Relaxed crystal structures

Cs2Zn3SiP4 (C222), relaxed in r2SCAN:
{"group": "C222", "cell": {"a": 5.652, "b": 14.99, "c": 5.641}, "sites": [["Cs", "4k", 0.25, 0.25, 0.2416], ["Zn", "2a", 0, 0, 0], ["Zn", "2b", 0, 0.5, 0], ["Zn", "2c", 0.5, 0, 0.5], ["Si", "2d", 0, 0, 0.5], ["P", "8l", 0.2316, 0.092, 0.731]]}

Cs3BP2 (C2/c), relaxed in PBE:
{"group": "C2/c", "cell": {"a": 11.629, "b": 9.743, "c": 12.178, "beta": 136.18}, "sites": [["Cs", "4e", 0, 0.1787, 0.25], ["Cs", "8f", 0.573, 0.1709, 0.475], ["B", "4a", 0, 0, 0], ["P", "8f", 0.2194, -0.0211, 0.1382]]}

Cs3BP2 (C2/c), relaxed in r2SCAN:
{"group": "C2/c", "cell": {"a": 11.267, "b": 9.717, "c": 11.947, "beta": 134.49}, "sites": [["Cs", "4e", 0, 0.1793, 0.25], ["Cs", "8f", 0.5704, 0.17, 0.4714], ["B", "4a", 0, 0, 0], ["P", "8f", 0.2191, -0.0218, 0.1403]]}

Cs2AuP (Cmcm), relaxed in r2SCAN:
{"group": "Cmcm", "cell": {"a": 10.959, "b": 7.662, "c": 6.699}, "sites": [["Cs", "8g", 0.3291, 0.1503, 0.25], ["Au", "4a", 0, 0, 0], ["P", "4c", 0, 0.2246, 0.25]]}

CsNaAuP (Cmcm), relaxed in PBE:
{"group": "Cmcm", "cell": {"a": 5.25, "b": 15.094, "c": 6.981}, "sites": [["Cs", "4c", 0, 0.2104, 0.25], ["Na", "4c", 0, 0.4637, 0.25], ["Au", "4a", 0, 0, 0], ["P", "4c", 0, 0.89, 0.25]]}

Cs3Au3P2 (R-3m), relaxed in r2SCAN:
{"group": "R-3m", "cell": {"a": 6.654, "c": 20.456}, "sites": [["Cs", "3b", 0, 0, 0.5], ["Cs", "6c", 0, 0, 0.09], ["Au", "9e", 0.5, 0, 0], ["P", "6c", 0, 0, 0.2639]]}

CsKAuP (Ama2), relaxed in r2SCAN:
{"group": "Ama2", "cell": {"a": 6.525, "b": 7.583, "c": 10.387}, "sites": [["Cs", "4b", 0.25, 0.1483, 0.335], ["K", "4b", 0.25, 0.1524, 0.6758], ["Au", "4a", 0, 0, 0.0104], ["P", "4b", 0.25, 0.2314, 0.9975]]}

Cs2AgP (Cmcm), relaxed in PBE:
{"group": "Cmcm", "cell": {"a": 11.066, "b": 8.062, "c": 6.498}, "sites": [["Cs", "8g", 0.3295, 0.1447, 0.25], ["Ag", "4a", 0, 0, 0], ["P", "4c", 0, 0.2298, 0.25]]}

Cs2CuP (Cmcm), relaxed in PBE:
{"group": "Cmcm", "cell": {"a": 11.165, "b": 7.571, "c": 6.454}, "sites": [["Cs", "8g", 0.3333, 0.1559, 0.25], ["Cu", "4a", 0, 0, 0], ["P", "4c", 0, 0.207, 0.25]]}

CsRbCuP (Ama2), relaxed in r2SCAN:
{"group": "Ama2", "cell": {"a": 6.214, "b": 7.496, "c": 10.757}, "sites": [["Cs", "4b", 0.25, 0.1522, 0.335], ["Rb", "4b", 0.25, 0.1532, 0.6685], ["Cu", "4a", 0, 0, 0.0053], ["P", "4b", 0.25, 0.2125, 0.9989]]}

CsRbCuP (P21/m), relaxed in r2SCAN:
{"group": "P2_1/m", "cell": {"a": 6.162, "b": 6.14, "c": 7.052, "beta": 111.27}, "sites": [["Cs", "2e", 0.4417, 0.25, 0.8296], ["Rb", "2e", 0.7888, 0.25, 0.5123], ["Cu", "2a", 0, 0, 0], ["P", "2e", 0.1711, 0.25, 0.2348]]}

CsRb3Cu2P2 (Pm), relaxed in r2SCAN:
{"group": "Pm", "cell": {"a": 6.236, "b": 6.071, "c": 6.777, "beta": 109.48}, "sites": [["Cs", "1b", 0.464, 0.5, 0.825], ["Rb", "1b", 0.8106, 0.5, 0.501], ["Rb", "1a", 0.5434, 0, 0.1733], ["Rb", "1a", 0.2042, 0, 0.4992], ["Cu", "2c", 0.0092, 0.249, 0.0039], ["P", "1b", 0.205, 0.5, 0.2334], ["P", "1a", 0.8092, 0, 0.7755]]}

CsRbCuP (Amm2), relaxed in PBE:
{"group": "Amm2", "cell": {"a": 6.27, "b": 10.858, "c": 7.597}, "sites": [["Cs", "4d", 0, 0.3311, 0.153], ["Rb", "4e", 0.5, 0.3345, 0.8465], ["Cu", "4c", 0.2473, 0, 0.0074], ["P", "2a", 0, 0, 0.2221], ["P", "2b", 0.5, 0, 0.7974]]}

CsKCuP (Ama2), relaxed in r2SCAN:
{"group": "Ama2", "cell": {"a": 6.123, "b": 7.481, "c": 10.498}, "sites": [["Cs", "4b", 0.25, 0.1509, 0.335], ["K", "4b", 0.25, 0.1545, 0.6685], ["Cu", "4a", 0, 0, 0.0076], ["P", "4b", 0.25, 0.2153, 0.9966]]}
